Relaxed surfaces of Ta2Ga5Al (P21)

Miller indices refer to the conventional cell with roughly a = 9.1 Å, b = 5.3 Å, c = 5.1 Å, beta = 93.5°. A slab's termination, or an adsorbate's site, needn't be the most stable one. Unless it was free, the lattice is the bulk crystal's, which may come from another functional.

A (100) slab with C added as an adsorbate (2 Al, 1 C, 10 Ga and 4 Ta atoms), relaxed in RPBE with the first 8 atoms held:
17
Lattice="5.1744 0 0 0 5.4555 0 0 0 21.8702" pbc="T T F"
Ga 2.164 2.71 5.835
Ga 4.717 4.157 6.143
Ga 4.72 1.297 6.175
Ta 2.087 5.445 6.367
Al 3.272 1.362 8.512
Ta 0.71 2.729 8.452
Ga 3.269 4.064 8.508
Ga 0.622 0.004 8.576
Ga 4.552 2.759 10.777
Ta 4.466 0.029 10.921
Ga 1.878 1.346 10.854
Al 1.911 4.112 10.9
Ta 3.086 2.536 13.097
Ga 0.35 3.964 13.141
Ga 0.364 1.312 13.34
Ga 2.92 5.062 13.877
C 2.108 1.349 14.325

A (100) slab with C added as an adsorbate (2 Al, 1 C, 10 Ga and 4 Ta atoms), relaxed in RPBE with the first 8 atoms held:
17
Lattice="5.1744 0 0 0 5.4555 0 0 0 21.8702" pbc="T T F"
Ga 2.164 2.71 5.835
Ga 4.717 4.157 6.143
Ga 4.72 1.297 6.175
Ta 2.087 5.445 6.367
Al 3.272 1.362 8.512
Ta 0.71 2.729 8.452
Ga 3.269 4.064 8.508
Ga 0.622 0.004 8.576
Ga 4.546 2.707 10.786
Al 1.872 4.081 10.841
Ga 1.931 1.313 10.915
Ta 4.47 5.431 10.911
Ga 0.341 1.488 13.146
Ta 3.059 2.891 13.119
Ga 0.369 4.152 13.277
Ga 2.887 0.41 14.005
C 2.099 4.105 14.328

A (100) slab (2 Al, 10 Ga and 4 Ta atoms), relaxed in RPBE with the first 8 atoms held:
16
Lattice="5.1744 0 0 0 5.4555 0 0 0 21.8702" pbc="T T F"
Ga 2.164 2.71 5.835
Ga 4.717 4.157 6.143
Ga 4.72 1.297 6.175
Ta 2.087 5.445 6.367
Al 3.272 1.362 8.512
Ta 0.71 2.729 8.452
Ga 3.269 4.064 8.508
Ga 0.622 0.004 8.576
Ga 4.55 2.733 10.792
Ta 4.464 0.004 10.914
Ga 1.904 1.34 10.855
Al 1.902 4.094 10.857
Ta 3.088 2.718 13.004
Ga 0.462 1.432 13.227
Ga 0.454 4.026 13.192
Ga 3.012 5.44 13.526
